Relaxed structures: Cmcm NbB(010) on Ibam Ba2ZnBi2(010)

5 cells of NbB(010) on 1 of Ba2ZnBi2(010), with [10-2] along [001]; the film is strained by +1.4% and −1.8% in the plane and +0.3% along its normal. The learned potential PET-MAD placed the film on the substrate, for up to three pairs of terminations. DFT then relaxed up to 6 Å on each side of the interface, with the rest of the substrate held and the rest of the film rigid, and the same atoms of each slab alone.

The interface (30 B, 16 Ba, 16 Bi, 30 Nb and 8 Zn atoms), relaxed in r2SCAN+rVV10:
100
Lattice="7.094 0 0 0 7.3039 0 0 0 53.76" pbc="T T F"
Ba 0.004 1.566 7.234
Ba 3.545 5.75 7.231
Bi 3.55 2.147 7.487
Bi 7.093 5.175 7.488
Zn 1.774 3.661 9.144
Zn 5.32 3.657 9.142
Bi 0.003 2.123 10.74
Bi 3.547 5.183 10.74
Ba 3.547 1.513 11.095
Ba 0 5.791 11.095
Ba 0 2.139 14.393
Ba 3.547 5.165 14.393
Bi 3.547 1.528 14.718
Bi 0 5.776 14.718
Zn 1.774 0 16.341
Zn 5.321 0 16.341
Bi 0 1.528 17.964
Bi 3.547 5.776 17.964
Ba 3.547 2.139 18.289
Ba 0 5.165 18.289
Ba 0 1.513 21.587
Ba 3.547 5.791 21.587
Bi 3.547 2.124 21.911
Bi 0 5.179 21.911
Zn 1.774 3.652 23.534
Zn 5.321 3.652 23.534
Bi 0 2.124 25.157
Bi 3.547 5.179 25.157
Ba 3.547 1.513 25.482
Ba 0 5.791 25.482
Ba 0.009 2.06 28.746
Ba 3.576 5.221 28.789
Bi 3.559 1.556 29.061
Bi 0.025 5.721 29.065
Zn 1.744 0.01 30.802
Zn 5.357 0.004 30.782
Ba 3.55 2.317 32.485
Ba 7.061 4.92 32.461
Bi 3.52 5.948 32.576
Bi 6.979 1.213 33.118
Nb 4.746 0.347 35.232
Nb 6.123 3.295 35.316
Nb 3.316 4.861 35.276
Nb 1.808 1.888 35.378
Nb 0.449 6.385 35.36
B 3.982 2.611 36.066
B 1.159 4.115 36.102
B 5.438 5.539 36.132
B 6.811 1.163 36.213
B 2.59 7.028 36.152
B 5.396 1.889 37.049
B 2.583 3.375 37.046
B 1.167 0.442 37.121
B 6.843 4.819 37.053
B 4 6.273 37.075
Nb 4.707 4.082 37.846
Nb 3.298 1.172 37.857
Nb 0.455 2.641 37.863
Nb 1.871 5.541 37.863
Nb 6.118 7.002 37.877
Nb 1.161 0.435 39.714
Nb 5.416 1.898 39.718
Nb 2.581 3.358 39.712
Nb 6.835 4.819 39.715
Nb 3.998 6.277 39.716
B 3.289 1.166 40.459
B 0.451 2.627 40.459
B 4.708 4.088 40.459
B 1.87 5.548 40.459
B 6.126 7.009 40.459
B 4.707 0.436 41.486
B 1.87 1.897 41.486
B 6.126 3.358 41.486
B 3.288 4.819 41.486
B 0.451 6.279 41.486
Nb 6.836 1.167 42.242
Nb 3.998 2.628 42.242
Nb 1.16 4.089 42.242
Nb 5.417 5.55 42.242
Nb 2.579 7.01 42.242
Nb 4.708 0.435 44.058
Nb 1.871 1.896 44.058
Nb 6.127 3.356 44.058
Nb 3.29 4.817 44.058
Nb 0.452 6.278 44.058
B 6.835 1.166 44.819
B 3.998 2.627 44.819
B 1.16 4.087 44.819
B 5.417 5.548 44.819
B 2.579 7.009 44.819
B 1.16 0.434 45.812
B 5.416 1.895 45.812
B 2.578 3.355 45.812
B 6.835 4.816 45.812
B 3.997 6.277 45.812
Nb 3.288 1.166 46.551
Nb 0.45 2.627 46.551
Nb 4.707 4.088 46.551
Nb 1.869 5.549 46.551
Nb 6.125 7.009 46.551

The strained slab of Cmcm NbB(010) alone (30 B and 30 Nb atoms), relaxed in r2SCAN+rVV10:
60
Lattice="7.094 0 0 0 7.3039 0 0 0 25.6" pbc="T T F"
Nb 4.719 0.42 7.169
Nb 1.882 1.881 7.169
Nb 6.138 3.341 7.169
Nb 3.3 4.802 7.169
Nb 0.463 6.263 7.169
B 6.848 1.15 7.957
B 4.01 2.611 7.957
B 1.172 4.072 7.957
B 5.429 5.533 7.957
B 2.591 6.993 7.957
B 1.172 0.42 8.887
B 5.429 1.881 8.887
B 2.591 3.341 8.887
B 6.847 4.802 8.887
B 4.01 6.263 8.887
Nb 3.3 1.15 9.68
Nb 0.463 2.611 9.68
Nb 4.719 4.072 9.68
Nb 1.882 5.532 9.68
Nb 6.138 6.993 9.68
Nb 1.172 0.42 11.55
Nb 5.429 1.881 11.55
Nb 2.591 3.342 11.55
Nb 6.847 4.802 11.55
Nb 4.01 6.263 11.55
B 3.3 1.15 12.287
B 0.463 2.611 12.287
B 4.719 4.072 12.287
B 1.882 5.532 12.287
B 6.138 6.993 12.287
B 4.719 0.42 13.314
B 1.881 1.881 13.314
B 6.138 3.342 13.314
B 3.3 4.802 13.314
B 0.463 6.263 13.314
Nb 6.847 1.151 14.07
Nb 4.01 2.612 14.07
Nb 1.172 4.073 14.07
Nb 5.429 5.534 14.07
Nb 2.591 6.994 14.07
Nb 4.72 0.419 15.886
Nb 1.883 1.88 15.886
Nb 6.139 3.34 15.886
Nb 3.301 4.801 15.886
Nb 0.464 6.262 15.886
B 6.847 1.15 16.647
B 4.01 2.61 16.647
B 1.172 4.071 16.647
B 5.428 5.532 16.647
B 2.591 6.993 16.647
B 1.171 0.418 17.64
B 5.428 1.879 17.64
B 2.59 3.339 17.64
B 6.847 4.8 17.64
B 4.009 6.261 17.64
Nb 3.3 1.15 18.379
Nb 0.462 2.611 18.379
Nb 4.718 4.072 18.379
Nb 1.881 5.532 18.379
Nb 6.137 6.993 18.379
